Relaxed crystal structures

Ti4ON (I41md), relaxed in r2SCAN+rVV10:
{"group": "I4_1md", "cell": {"a": 6.97, "c": 6.006}, "sites": [["Ti", "8b", 0, 0.2055, 0], ["Ti", "8b", 0, 0.2056, 0.4949], ["O", "4a", 0, 0, 0.7484], ["N", "4a", 0, 0, 0.2461]]}

KTi2OTe2 (P4/mmm), relaxed in r2SCAN+rVV10:
{"group": "P4/mmm", "cell": {"a": 4.12, "c": 8.215}, "sites": [["K", "1b", 0, 0, 0.5], ["Ti", "2f", 0, 0.5, 0], ["Te", "2h", 0.5, 0.5, 0.2423], ["O", "1a", 0, 0, 0]]}

KTi4O3N2 (R-3m), relaxed in r2SCAN+rVV10:
{"group": "R-3m", "cell": {"a": 3.016, "c": 40.174}, "sites": [["K", "3a", 0, 0, 0], ["Ti", "6c", 0, 0, 0.2005], ["Ti", "6c", 0, 0, 0.4102], ["N", "6c", 0, 0, 0.1055], ["O", "6c", 0, 0, 0.285], ["O", "3b", 0, 0, 0.5]]}

RbTi4O3N2 (R-3m), relaxed in r2SCAN+rVV10:
{"group": "R-3m", "cell": {"a": 3.036, "c": 40.95}, "sites": [["Rb", "3a", 0, 0, 0], ["Ti", "6c", 0, 0, 0.1997], ["Ti", "6c", 0, 0, 0.4123], ["N", "6c", 0, 0, 0.107], ["O", "6c", 0, 0, 0.2821], ["O", "3b", 0, 0, 0.5]]}

RbTi4TaO2N4 (P63/mmc), relaxed in r2SCAN+rVV10:
{"group": "P6_3/mmc", "cell": {"a": 3.011, "c": 32.829}, "sites": [["Rb", "2a", 0, 0, 0], ["O", "4f", "1/3", "2/3", 0.064], ["Ti", "4f", "2/3", "1/3", 0.0988], ["N", "4e", 0, 0, 0.1343], ["Ti", "4f", "1/3", "2/3", 0.1697], ["N", "4f", "2/3", "1/3", 0.2092], ["Ta", "2b", 0, 0, 0.25]]}

RbTi10O3N8 (R-3m), relaxed in r2SCAN+rVV10:
{"group": "R-3m", "cell": {"a": 3.006, "c": 84.986}, "sites": [["Rb", "3a", 0, 0, 0], ["N", "6c", 0, 0, 0.0517], ["Ti", "6c", 0, 0, 0.0947], ["N", "6c", 0, 0, 0.1378], ["Ti", "6c", 0, 0, 0.1824], ["N", "6c", 0, 0, 0.2243], ["Ti", "6c", 0, 0, 0.2673], ["O", "6c", 0, 0, 0.3086], ["Ti", "6c", 0, 0, 0.3715], ["N", "6c", 0, 0, 0.4139], ["Ti", "6c", 0, 0, 0.457], ["O", "3b", 0, 0, 0.5]]}

KTi4O3N2 (P-6m2), relaxed in r2SCAN+rVV10:
{"group": "P-6m2", "cell": {"a": 3.003, "c": 13.499}, "sites": [["K", "1a", 0, 0, 0], ["O", "2h", "1/3", "2/3", 0.1437], ["Ti", "2i", "2/3", "1/3", 0.2289], ["N", "2g", 0, 0, 0.3138], ["Ti", "2h", "1/3", "2/3", 0.3966], ["O", "1f", "2/3", "1/3", 0.5]]}

Ti5Re4Hg3 (P4/mmm), relaxed in r2SCAN+rVV10:
{"group": "P4/mmm", "cell": {"a": 3.129, "c": 20.377}, "sites": [["Hg", "1a", 0, 0, 0], ["Hg", "2h", 0.5, 0.5, 0.1079], ["Ti", "2g", 0, 0, 0.204], ["Re", "2h", 0.5, 0.5, 0.2717], ["Ti", "2g", 0, 0, 0.3501], ["Re", "2h", 0.5, 0.5, 0.4245], ["Ti", "1b", 0, 0, 0.5]]}

Ti2TaBi (P4/nmm), relaxed in r2SCAN+rVV10:
{"group": "P4/nmm", "origin": 2, "cell": {"a": 3.439, "c": 14.062}, "sites": [["Ti", "2c", 0.25, 0.25, 0.0533], ["Ta", "2c", 0.25, 0.25, 0.8442], ["Ti", "2c", 0.25, 0.25, 0.2599], ["Bi", "2c", 0.25, 0.25, 0.6164]]}

Ti2ReTl (P4/nmm), relaxed in r2SCAN+rVV10:
{"group": "P4/nmm", "origin": 2, "cell": {"a": 3.145, "c": 14.693}, "sites": [["Ti", "2c", 0.25, 0.25, 0.0611], ["Re", "2c", 0.25, 0.25, 0.837], ["Ti", "2c", 0.25, 0.25, 0.2591], ["Tl", "2c", 0.25, 0.25, 0.593]]}

Ti6Re2Os3Hg5 (P4/mmm), relaxed in r2SCAN+rVV10:
{"group": "P4/mmm", "cell": {"a": 3.084, "c": 29.237}, "sites": [["Hg", "1a", 0, 0, 0], ["Hg", "2h", 0.5, 0.5, 0.0835], ["Hg", "2g", 0, 0, 0.1675], ["Ti", "2h", 0.5, 0.5, 0.2387], ["Re", "2g", 0, 0, 0.2885], ["Ti", "2h", 0.5, 0.5, 0.3426], ["Os", "2g", 0, 0, 0.3953], ["Ti", "2h", 0.5, 0.5, 0.4475], ["Os", "1b", 0, 0, 0.5]]}

Ti6Re2Os3Hg5 (Pmmm), relaxed in r2SCAN+rVV10:
{"group": "Pmmm", "cell": {"a": 3.077, "b": 3.088, "c": 29.878}, "sites": [["Hg", "1a", 0, 0, 0], ["Hg", "2r", 0, 0.5, 0.0883], ["Hg", "2q", 0, 0, 0.1756], ["Ti", "2t", 0.5, 0.5, 0.2447], ["Re", "2q", 0, 0, 0.2931], ["Ti", "2t", 0.5, 0.5, 0.346], ["Os", "2q", 0, 0, 0.3976], ["Ti", "2t", 0.5, 0.5, 0.4487], ["Os", "1c", 0, 0, 0.5]]}

Ti6Re2Os3Hg5 (P-4m2), relaxed in r2SCAN+rVV10:
{"group": "P-4m2", "cell": {"a": 3.081, "c": 29.804}, "sites": [["Hg", "1b", 0.5, 0.5, 0], ["Hg", "2g", 0, 0.5, 0.0877], ["Hg", "2e", 0, 0, 0.1746], ["Ti", "2f", 0.5, 0.5, 0.2437], ["Re", "2e", 0, 0, 0.2924], ["Ti", "2f", 0.5, 0.5, 0.3455], ["Os", "2e", 0, 0, 0.3972], ["Ti", "2f", 0.5, 0.5, 0.4485], ["Os", "1d", 0, 0, 0.5]]}
